Relaxed structures: amorphous Al0.7Sr0.3O1.35 on GaN

The learned potential PET-MAD made the insulator by melting and quenching. DFT then relaxed each cell, the stacks only partly.

A periodic stack with two interfaces, and hydrogen caps where the channel is cut (Al36Ga120H18N120O79Sr16), relaxed in r2SCAN:
389
Lattice="9.5674 5.5237 0 -9.5674 5.5237 0 0 0 48.7267" pbc="T T T"
Ga -0.047 0.072 0.012
Ga 1.573 2.81 0.044
Ga -4.76 8.268 0.015
Ga -1.614 8.324 0.042
Ga -0.014 5.584 0.13
Ga 1.58 8.347 0.073
Ga -3.18 5.481 0.218
N -3.176 1.879 0.603
N 3.183 1.863 0.607
N -4.85 4.631 0.636
N 4.797 4.604 0.563
N 7.926 4.645 0.591
N 1.607 4.652 0.626
N 3.165 7.4 0.638
N -0.002 1.892 0.672
N -7.998 4.668 0.66
N -3.186 7.379 0.683
N -0.018 7.432 0.702
N -1.559 4.601 0.752
Ga 4.791 4.609 2.544
Ga -3.186 1.844 2.551
Ga -0.005 1.85 2.602
Ga -7.975 4.615 2.598
Ga -4.807 4.595 2.592
Ga 1.605 4.612 2.587
Ga 7.959 4.616 2.563
Ga -6.377 7.363 2.583
Ga -3.188 7.375 2.624
Ga -0.002 7.378 2.628
Ga 3.188 7.368 2.576
Ga -1.583 4.591 2.652
N 0 0 3.237
N -4.784 2.762 3.237
N -1.595 2.762 3.237
N 1.595 2.762 3.237
N 4.784 2.762 3.237
N -6.378 5.524 3.237
N -3.189 5.524 3.237
N 0 5.524 3.237
N 3.189 5.524 3.237
N 6.378 5.524 3.237
N -1.595 8.286 3.237
N 1.595 8.286 3.237
Ga 0 0 5.194
Ga -4.784 2.762 5.194
Ga -1.595 2.762 5.194
Ga 1.595 2.762 5.194
Ga 4.784 2.762 5.194
Ga -6.378 5.524 5.194
Ga -3.189 5.524 5.194
Ga 0 5.524 5.194
Ga 3.189 5.524 5.194
Ga 6.378 5.524 5.194
Ga -1.595 8.286 5.194
Ga 1.595 8.286 5.194
N -3.189 1.841 5.835
N 0 1.841 5.835
N 3.189 1.841 5.835
N -7.973 4.603 5.835
N -4.784 4.603 5.835
N -1.595 4.603 5.835
N 1.595 4.603 5.835
N 4.784 4.603 5.835
N 7.973 4.603 5.835
N -3.189 7.365 5.835
N 0 7.365 5.835
N 3.189 7.365 5.835
Ga -3.189 1.841 7.791
Ga 0 1.841 7.791
Ga 3.189 1.841 7.791
Ga -7.973 4.603 7.791
Ga -4.784 4.603 7.791
Ga -1.595 4.603 7.791
Ga 1.595 4.603 7.791
Ga 4.784 4.603 7.791
Ga 7.973 4.603 7.791
Ga -3.189 7.365 7.791
Ga 0 7.365 7.791
Ga 3.189 7.365 7.791
N 0 0 8.432
N -4.784 2.762 8.432
N -1.595 2.762 8.432
N 1.595 2.762 8.432
N 4.784 2.762 8.432
N -6.378 5.524 8.432
N -3.189 5.524 8.432
N 0 5.524 8.432
N 3.189 5.524 8.432
N 6.378 5.524 8.432
N -1.595 8.286 8.432
N 1.595 8.286 8.432
Ga 0 0 10.389
Ga -4.784 2.762 10.389
Ga -1.595 2.762 10.389
Ga 1.595 2.762 10.389
Ga 4.784 2.762 10.389
Ga -6.378 5.524 10.389
Ga -3.189 5.524 10.389
Ga 0 5.524 10.389
Ga 3.189 5.524 10.389
Ga 6.378 5.524 10.389
Ga -1.595 8.286 10.389
Ga 1.595 8.286 10.389
N -3.189 1.841 11.029
N 0 1.841 11.029
N 3.189 1.841 11.029
N -7.973 4.603 11.029
N -4.784 4.603 11.029
N -1.595 4.603 11.029
N 1.595 4.603 11.029
N 4.784 4.603 11.029
N 7.973 4.603 11.029
N -3.189 7.365 11.029
N 0 7.365 11.029
N 3.189 7.365 11.029
H -3.189 1.841 12.049
H 0 1.841 12.049
H 3.189 1.841 12.049
H -7.973 4.603 12.049
H -1.595 4.603 12.049
H 4.784 4.603 12.049
H -3.189 7.365 12.049
H 0 7.365 12.049
H 3.189 7.365 12.049
H -3.189 1.841 16.009
H 0 1.841 16.009
H 3.189 1.841 16.009
H -7.973 4.603 16.009
H -1.595 4.603 16.009
H 4.784 4.603 16.009
H -3.189 7.365 16.009
H 0 7.365 16.009
H 3.189 7.365 16.009
N -3.189 1.841 17.029
N 0 1.841 17.029
N 3.189 1.841 17.029
N -7.973 4.603 17.029
N -4.784 4.603 17.029
N -1.595 4.603 17.029
N 1.595 4.603 17.029
N 4.784 4.603 17.029
N 7.973 4.603 17.029
N -3.189 7.365 17.029
N 0 7.365 17.029
N 3.189 7.365 17.029
Ga 0 0 17.669
Ga -4.784 2.762 17.669
Ga -1.595 2.762 17.669
Ga 1.595 2.762 17.669
Ga 4.784 2.762 17.669
Ga -6.378 5.524 17.669
Ga -3.189 5.524 17.669
Ga 0 5.524 17.669
Ga 3.189 5.524 17.669
Ga 6.378 5.524 17.669
Ga -1.595 8.286 17.669
Ga 1.595 8.286 17.669
N 0 0 19.626
N -4.784 2.762 19.626
N -1.595 2.762 19.626
N 1.595 2.762 19.626
N 4.784 2.762 19.626
N -6.378 5.524 19.626
N -3.189 5.524 19.626
N 0 5.524 19.626
N 3.189 5.524 19.626
N 6.378 5.524 19.626
N -1.595 8.286 19.626
N 1.595 8.286 19.626
Ga -3.189 1.841 20.266
Ga 0 1.841 20.266
Ga 3.189 1.841 20.266
Ga -7.973 4.603 20.266
Ga -4.784 4.603 20.266
Ga -1.595 4.603 20.266
Ga 1.595 4.603 20.266
Ga 4.784 4.603 20.266
Ga 7.973 4.603 20.266
Ga -3.189 7.365 20.266
Ga 0 7.365 20.266
Ga 3.189 7.365 20.266
N -3.189 1.841 22.223
N 0 1.841 22.223
N 3.189 1.841 22.223
N -7.973 4.603 22.223
N -4.784 4.603 22.223
N -1.595 4.603 22.223
N 1.595 4.603 22.223
N 4.784 4.603 22.223
N 7.973 4.603 22.223
N -3.189 7.365 22.223
N 0 7.365 22.223
N 3.189 7.365 22.223
Ga 0 0 22.863
Ga -4.784 2.762 22.863
Ga -1.595 2.762 22.863
Ga 1.595 2.762 22.863
Ga 4.784 2.762 22.863
Ga -6.378 5.524 22.863
Ga -3.189 5.524 22.863
Ga 0 5.524 22.863
Ga 3.189 5.524 22.863
Ga 6.378 5.524 22.863
Ga -1.595 8.286 22.863
Ga 1.595 8.286 22.863
N 0 0 24.82
N -4.784 2.762 24.82
N -1.595 2.762 24.82
N 1.595 2.762 24.82
N 4.784 2.762 24.82
N -6.378 5.524 24.82
N -3.189 5.524 24.82
N 0 5.524 24.82
N 3.189 5.524 24.82
N 6.378 5.524 24.82
N -1.595 8.286 24.82
N 1.595 8.286 24.82
Ga 0.029 1.811 25.395
Ga -1.592 4.634 25.445
Ga 6.346 7.346 25.424
Ga 3.185 1.847 25.492
Ga -4.785 4.597 25.469
Ga 1.609 4.606 25.479
Ga 4.78 4.595 25.481
Ga -3.19 7.376 25.494
Ga 0.002 7.375 25.464
Ga 3.187 7.363 25.492
Ga -1.585 10.124 25.498
Ga 1.597 10.123 25.469
N -0.003 1.748 27.315
N 3.138 1.85 27.45
N -4.771 4.583 27.405
N 1.64 4.605 27.41
N 4.797 4.578 27.416
N 6.362 7.34 27.391
N -3.19 7.363 27.446
N 0.016 7.368 27.389
N 3.21 7.364 27.445
N -1.564 10.107 27.448
N 1.621 10.106 27.4
N -1.569 4.591 27.48
Ga -1.57 2.697 27.595
Ga -6.371 5.517 28.007
Ga 1.609 8.276 28.042
Ga -4.774 2.773 28.132
Ga 1.486 2.751 28.091
Ga 4.757 2.763 28.109
Ga -3.207 5.525 28.088
Ga 0.088 5.543 28.057
Ga 3.223 5.519 28.108
Ga 6.407 5.475 28.065
Ga -1.577 8.267 28.111
Ga 0.029 11.009 28.153
O 0.763 2.961 29.725
O -6.265 5.406 29.902
O -3.403 5.448 29.914
O -9.189 5.475 29.919
O 6.309 5.526 29.874
O 3.447 5.572 29.941
O 0.098 5.779 29.87
O -4.941 8.053 29.942
O -1.381 8.203 29.93
O 1.463 8.414 29.936
O 4.958 8.068 29.951
Al -7.824 4.619 30.546
Al -4.793 6.399 30.505
Al 4.911 6.387 30.504
Al 0.055 7.397 30.541
Sr -1.318 3.899 30.591
Sr 2.352 3.762 31.193
Sr -2.686 9.384 31.596
Sr -4.844 3.837 32.12
O -7.504 4.531 32.234
O -4.678 6.292 32.218
O 5.119 6.365 32.248
O -0.002 7.181 32.285
O 0.092 4.085 32.497
O -2.441 2.933 32.815
O 7.837 5.549 33.132
Al 0.159 5.714 33.244
Al 6.605 6.782 33.186
O 2.978 2.644 33.304
Sr 1.18 0.908 33.58
Al -5.019 7.368 33.584
Al -1.104 3.578 33.782
Sr 1.676 8.36 33.836
O -3.89 8.73 33.792
Sr 3.874 4.961 34.225
O 1.619 5.928 34.179
O -5.538 3.223 34.372
O -1.085 5.22 34.434
O 5.944 6.703 34.819
O -0.382 2.454 34.924
O -5.132 6.264 34.995
Sr 7.173 4.547 35.257
O -7.633 4.704 35.364
Al -5.844 4.726 35.437
Al 4.8 7.733 35.688
Sr 0.539 5.147 36.279
O 3.838 6.456 36.431
Al -0.651 1.658 36.455
O 9.296 5.468 36.519
O -4.881 3.753 36.661
O 5.502 4.123 37.028
Al -8.191 5.029 37.126
O -2.19 1.8 37.268
O 2.566 4.146 37.327
Sr -4.708 7.261 37.272
O -6.56 5.727 37.406
Al 4.08 5.07 37.473
O 0.172 2.733 37.717
O 2.037 9.003 37.971
Al -5.673 4.013 38.216
O 0.182 6.655 38.221
Al -1.539 2.825 38.522
Al 1.684 3.26 38.564
O -1.738 4.533 38.659
Sr 7.001 5.277 38.931
O -8.566 5.815 38.894
Al 1.063 7.958 38.983
O 4.424 5.409 39.194
O 2.962 2.317 39.325
O -5.087 5.428 39.264
Al -6.775 6.077 39.339
O 4.61 8.317 39.264
Al -0.505 5.52 39.388
O 0.875 4.307 39.813
Al 3.947 6.908 39.921
O -2.103 2.052 39.981
O -0.071 8.975 39.969
O 2.171 7.144 40.096
O -2.952 8.882 40.442
Al 0.601 10.605 40.455
Sr -3.448 4.271 40.571
O -1.281 6.41 40.674
O -7.217 5.001 40.846
Al -1.441 8.181 40.943
Sr 4.303 3.593 41.035
O -0.472 0.405 41.486
Al -1.454 1.845 41.627
Al 0.906 3.868 41.583
O 4.018 6.518 41.703
Al 2.232 6.851 41.839
O -0.762 3.469 41.903
O 2.073 2.713 42.115
O 1.391 5.43 42.35
O -4.961 3.555 42.439
Al -6.55 4.34 42.407
O -0.951 8.302 42.612
O 1.926 8.391 42.648
O 6.774 7.123 42.753
Al 5.055 7.42 42.966
Sr -1.027 5.729 43.131
O -6.852 5.618 43.484
Al 2.025 1.675 43.567
Al 0.431 8.519 43.631
O 4.508 6.634 44.434
O 0.51 1.617 44.551
O 3.11 2.597 44.645
O 0.493 7.112 44.681
O 0.357 9.825 44.739
Sr 7.951 5.767 44.802
Sr 2.2 5.106 44.867
O -0.177 4.246 44.977
O -2.272 6.147 45.023
Al 0.222 2.745 45.847
Al -1.423 4.875 46.149
Al 3.174 1.869 46.202
Al 4.748 6.652 46.179
Al 1.193 10.33 46.188
Al -3.086 6.952 46.339
Al -0.07 7.51 46.279
O 6.237 5.783 46.712
O -6.849 5.707 46.759
O 3.378 5.699 46.844
O -0.07 0.264 46.927
O 1.733 2.806 46.893
O -1.208 3.138 46.908
O -4.699 7.644 46.862
O -1.731 8.079 46.865
O 4.729 8.237 46.874
O -0.13 5.883 47.032
O 1.121 8.657 47
O -2.899 5.4 47.167
Ga 6.366 5.587 48.543
Ga -4.794 2.801 48.649
Ga 3.196 5.571 48.648
Ga -1.581 2.806 48.716
Ga -6.429 5.542 48.676

A periodic stack with two interfaces, and hydrogen caps where the channel is cut (Al36Ga120H18N120O79Sr16), relaxed in r2SCAN:
389
Lattice="9.5674 5.5237 0 -9.5674 5.5237 0 0 0 49.3712" pbc="T T T"
Ga 1.562 2.703 -0.004
Ga -1.736 2.942 0.011
Ga -3.11 5.323 0.013
Ga 3.241 5.484 0.022
Ga -6.376 5.503 0.308
Ga 9.514 5.54 0.275
N 6.355 7.307 0.549
N -0.118 1.869 0.631
N -4.807 4.531 0.614
N 1.657 4.541 0.645
N 4.838 4.56 0.642
N -3.249 7.223 0.618
N -6.375 7.346 0.64
N 0 7.307 0.614
N -1.59 10.051 0.643
N 1.565 10.107 0.595
N 3.175 7.33 0.659
N -1.484 4.655 0.806
Ga 6.371 7.349 2.529
Ga -0.022 1.869 2.605
Ga 3.197 1.866 2.611
Ga -4.764 4.58 2.604
Ga 1.599 4.608 2.574
Ga 4.791 4.604 2.57
Ga -3.202 7.342 2.558
Ga -0.003 7.347 2.553
Ga 3.191 7.359 2.57
Ga -1.619 10.108 2.602
Ga 1.586 10.102 2.631
Ga -1.574 4.615 2.665
N 0 0 3.237
N -4.784 2.762 3.237
N -1.595 2.762 3.237
N 1.595 2.762 3.237
N 4.784 2.762 3.237
N -6.378 5.524 3.237
N -3.189 5.524 3.237
N 0 5.524 3.237
N 3.189 5.524 3.237
N 6.378 5.524 3.237
N -1.595 8.286 3.237
N 1.595 8.286 3.237
Ga 0 0 5.194
Ga -4.784 2.762 5.194
Ga -1.595 2.762 5.194
Ga 1.595 2.762 5.194
Ga 4.784 2.762 5.194
Ga -6.378 5.524 5.194
Ga -3.189 5.524 5.194
Ga 0 5.524 5.194
Ga 3.189 5.524 5.194
Ga 6.378 5.524 5.194
Ga -1.595 8.286 5.194
Ga 1.595 8.286 5.194
N -3.189 1.841 5.835
N 0 1.841 5.835
N 3.189 1.841 5.835
N -7.973 4.603 5.835
N -4.784 4.603 5.835
N -1.595 4.603 5.835
N 1.595 4.603 5.835
N 4.784 4.603 5.835
N 7.973 4.603 5.835
N -3.189 7.365 5.835
N 0 7.365 5.835
N 3.189 7.365 5.835
Ga -3.189 1.841 7.792
Ga 0 1.841 7.792
Ga 3.189 1.841 7.792
Ga -7.973 4.603 7.792
Ga -4.784 4.603 7.792
Ga -1.595 4.603 7.792
Ga 1.595 4.603 7.792
Ga 4.784 4.603 7.792
Ga 7.973 4.603 7.792
Ga -3.189 7.365 7.792
Ga 0 7.365 7.792
Ga 3.189 7.365 7.792
N 0 0 8.432
N -4.784 2.762 8.432
N -1.595 2.762 8.432
N 1.595 2.762 8.432
N 4.784 2.762 8.432
N -6.378 5.524 8.432
N -3.189 5.524 8.432
N 0 5.524 8.432
N 3.189 5.524 8.432
N 6.378 5.524 8.432
N -1.595 8.286 8.432
N 1.595 8.286 8.432
Ga 0 0 10.389
Ga -4.784 2.762 10.389
Ga -1.595 2.762 10.389
Ga 1.595 2.762 10.389
Ga 4.784 2.762 10.389
Ga -6.378 5.524 10.389
Ga -3.189 5.524 10.389
Ga 0 5.524 10.389
Ga 3.189 5.524 10.389
Ga 6.378 5.524 10.389
Ga -1.595 8.286 10.389
Ga 1.595 8.286 10.389
N -3.189 1.841 11.029
N 0 1.841 11.029
N 3.189 1.841 11.029
N -7.973 4.603 11.029
N -4.784 4.603 11.029
N -1.595 4.603 11.029
N 1.595 4.603 11.029
N 4.784 4.603 11.029
N 7.973 4.603 11.029
N -3.189 7.365 11.029
N 0 7.365 11.029
N 3.189 7.365 11.029
H -3.189 1.841 12.049
H 0 1.841 12.049
H 3.189 1.841 12.049
H -7.973 4.603 12.049
H -1.595 4.603 12.049
H 4.784 4.603 12.049
H -3.189 7.365 12.049
H 0 7.365 12.049
H 3.189 7.365 12.049
H -3.189 1.841 16.009
H 0 1.841 16.009
H 3.189 1.841 16.009
H -7.973 4.603 16.009
H -1.595 4.603 16.009
H 4.784 4.603 16.009
H -3.189 7.365 16.009
H 0 7.365 16.009
H 3.189 7.365 16.009
N -3.189 1.841 17.029
N 0 1.841 17.029
N 3.189 1.841 17.029
N -7.973 4.603 17.029
N -4.784 4.603 17.029
N -1.595 4.603 17.029
N 1.595 4.603 17.029
N 4.784 4.603 17.029
N 7.973 4.603 17.029
N -3.189 7.365 17.029
N 0 7.365 17.029
N 3.189 7.365 17.029
Ga 0 0 17.669
Ga -4.784 2.762 17.669
Ga -1.595 2.762 17.669
Ga 1.595 2.762 17.669
Ga 4.784 2.762 17.669
Ga -6.378 5.524 17.669
Ga -3.189 5.524 17.669
Ga 0 5.524 17.669
Ga 3.189 5.524 17.669
Ga 6.378 5.524 17.669
Ga -1.595 8.286 17.669
Ga 1.595 8.286 17.669
N 0 0 19.626
N -4.784 2.762 19.626
N -1.595 2.762 19.626
N 1.595 2.762 19.626
N 4.784 2.762 19.626
N -6.378 5.524 19.626
N -3.189 5.524 19.626
N 0 5.524 19.626
N 3.189 5.524 19.626
N 6.378 5.524 19.626
N -1.595 8.286 19.626
N 1.595 8.286 19.626
Ga -3.189 1.841 20.266
Ga 0 1.841 20.266
Ga 3.189 1.841 20.266
Ga -7.973 4.603 20.266
Ga -4.784 4.603 20.266
Ga -1.595 4.603 20.266
Ga 1.595 4.603 20.266
Ga 4.784 4.603 20.266
Ga 7.973 4.603 20.266
Ga -3.189 7.365 20.266
Ga 0 7.365 20.266
Ga 3.189 7.365 20.266
N -3.189 1.841 22.223
N 0 1.841 22.223
N 3.189 1.841 22.223
N -7.973 4.603 22.223
N -4.784 4.603 22.223
N -1.595 4.603 22.223
N 1.595 4.603 22.223
N 4.784 4.603 22.223
N 7.973 4.603 22.223
N -3.189 7.365 22.223
N 0 7.365 22.223
N 3.189 7.365 22.223
Ga 0 0 22.863
Ga -4.784 2.762 22.863
Ga -1.595 2.762 22.863
Ga 1.595 2.762 22.863
Ga 4.784 2.762 22.863
Ga -6.378 5.524 22.863
Ga -3.189 5.524 22.863
Ga 0 5.524 22.863
Ga 3.189 5.524 22.863
Ga 6.378 5.524 22.863
Ga -1.595 8.286 22.863
Ga 1.595 8.286 22.863
N 0 0 24.82
N -4.784 2.762 24.82
N -1.595 2.762 24.82
N 1.595 2.762 24.82
N 4.784 2.762 24.82
N -6.378 5.524 24.82
N -3.189 5.524 24.82
N 0 5.524 24.82
N 3.189 5.524 24.82
N 6.378 5.524 24.82
N -1.595 8.286 24.82
N 1.595 8.286 24.82
Ga 0.002 1.841 25.447
Ga 3.189 1.847 25.444
Ga -4.787 4.603 25.445
Ga -3.193 7.368 25.433
Ga -7.987 4.613 25.473
Ga -1.577 4.616 25.461
Ga 1.59 4.615 25.475
Ga 4.783 4.612 25.472
Ga 7.97 4.627 25.482
Ga 0.014 7.363 25.456
Ga 3.194 7.366 25.496
Ga 6.373 7.358 25.488
N -0.006 1.884 27.364
N 3.201 1.884 27.381
N -4.783 4.63 27.379
N 4.778 4.629 27.403
N -8.014 4.666 27.421
N -1.55 4.671 27.416
N 1.579 4.663 27.404
N 7.953 4.665 27.443
N -3.181 7.386 27.392
N 0.044 7.419 27.398
N -3.196 1.851 27.473
N 3.214 7.401 27.491
Ga -1.568 8.336 27.907
Ga -1.58 2.809 27.959
Ga 1.605 2.818 27.999
Ga 4.78 2.79 27.981
Ga -3.182 5.533 27.952
Ga -6.393 5.584 28.01
Ga 1.623 8.361 28.042
Ga -0.031 0.085 28.136
Ga -4.756 2.812 28.093
Ga 3.168 5.524 28.118
Ga 6.343 5.525 28.182
Ga 0.049 5.595 28.168
O 1.454 2.707 29.781
O -1.591 2.994 29.834
O -6.418 5.463 29.805
O -1.544 8.146 29.773
O -0.337 0.434 29.925
O 3.223 5.205 29.898
O -3.093 5.568 29.863
O -4.551 8.246 29.879
O -4.666 3.208 29.978
O 6.065 5.29 30.001
O 0.256 6.019 29.959
O 1.656 8.503 29.974
Al -0.07 2.123 30.43
Al -3.067 7.296 30.387
Al 0.082 7.664 30.514
Al -6.325 3.9 30.563
Al -2.999 3.87 30.582
Al 4.621 4.448 30.579
Sr 7.777 4.677 31.626
Sr -6.602 7.098 31.65
O 0.441 2.37 32.043
Sr 1.553 5.189 32.03
O -2.934 7.543 32.037
O -2.749 3.612 32.249
O 4.155 4.184 32.247
O -6.225 4.257 32.224
O -0.277 8.066 32.18
O -0.842 5.534 33.089
Al -1.604 7.107 33.102
Sr -4.674 2.794 33.45
O 2.665 6.964 33.366
O 9.034 5.586 33.481
Sr 1.41 9.313 33.525
Al 0.205 1.671 33.628
Al -1.703 4.106 33.639
O 6.473 4.845 33.813
O 1.914 1.186 33.928
Al 4.797 4.264 33.914
O -0.691 2.926 34.429
O -2.619 7.187 34.577
O 4.157 2.841 34.721
Al 7.965 4.976 34.806
O -2.984 4.424 34.858
Al 2.874 6.837 35.099
O -0.819 8.848 35.085
O 4.105 5.47 35.215
Al -6.523 7.141 35.174
Al -3.623 5.952 35.364
O 3.7 8.389 35.523
O -5.431 5.735 35.623
O 1.358 7.042 35.926
O 1.49 9.942 36.136
O 8.608 5.911 36.164
Al -2.194 8.044 36.174
Al 0.465 8.442 36.299
O 6.408 3.977 36.438
Al -6.255 4.283 36.429
O 1.898 1.737 36.577
Al 4.82 4.722 36.684
Al 0.672 0.397 36.788
O -2.942 6.559 36.903
Sr -1.552 4.364 37.262
O -0.782 8.283 37.526
O 3.611 3.803 37.666
Al 2.11 2.914 37.928
O -6.253 4.648 38.105
O 5.12 5.78 38.065
O 0.751 3.954 38.216
Sr 7.523 5.233 38.445
O -9.165 5.748 38.477
O -3.402 4.183 38.632
Sr -4.545 6.368 38.679
Al 4.101 4.841 39.139
Al -0.407 7.878 39.249
O 2.448 2.071 39.413
O -0.432 6.15 39.474
O 1.353 8.271 39.514
Al -6.967 4.056 39.574
Al 0.866 4.973 39.644
O 2.604 5.636 39.777
Al 1.194 0.897 39.872
O -1.71 8.657 40.107
Al -4.049 3.74 40.182
O 5.054 3.815 40.163
O 3.837 8.444 40.284
Al 2.484 7.266 40.597
O -7.396 5.273 40.706
O -0.118 1.635 40.777
O -4.25 5.36 40.99
Al 6.599 3.947 41.092
O 7.109 5.625 41.107
O -2.852 2.973 41.17
O 0.451 4.335 41.204
Al -1.806 1.645 41.506
Sr -1.706 5.548 41.62
Sr -5.624 7.442 41.649
Al 0.508 2.791 41.985
O 1.886 7.148 42.171
O -3.423 8.642 42.524
O 1.979 2.658 42.832
O -0.969 2.403 42.959
Sr -4.966 4.495 43.428
Sr 1.97 5.168 43.551
O -0.579 5.167 43.903
O -4.96 6.959 44.029
Sr 1.222 8.442 44.132
Al -3.87 8.327 44.169
Al -1.269 3.589 44.252
O -7.077 4.718 44.318
O -2.953 3.839 44.64
Sr 2.305 1.387 44.908
O 2.802 6.919 45.113
O -2.485 8.143 45.216
O 5.075 4.152 45.265
O -0.561 2.908 45.715
O 2.221 3.859 45.706
Sr -1.787 5.959 46.051
Sr -3.051 2.121 46.302
Al 3.766 4.204 46.442
Al -3.113 9.06 46.647
Al 0.738 3.602 46.653
Al 2.992 7.206 46.784
O 6.659 5.213 47.414
O 4.441 8.034 47.434
O 4.755 3.036 47.484
O 0.089 5 47.54
O 3.353 5.551 47.547
O 1.618 8.024 47.506
O 1.381 2.285 47.641
O -2.007 8.012 47.629
O -2.713 3.989 48.021
Ga 6.408 5.439 49.22
Ga 4.736 8.22 49.216
Ga 0.078 5.457 49.305
Ga 1.574 8.197 49.277
Ga -4.762 8.256 49.307
Ga -1.62 8.171 49.352
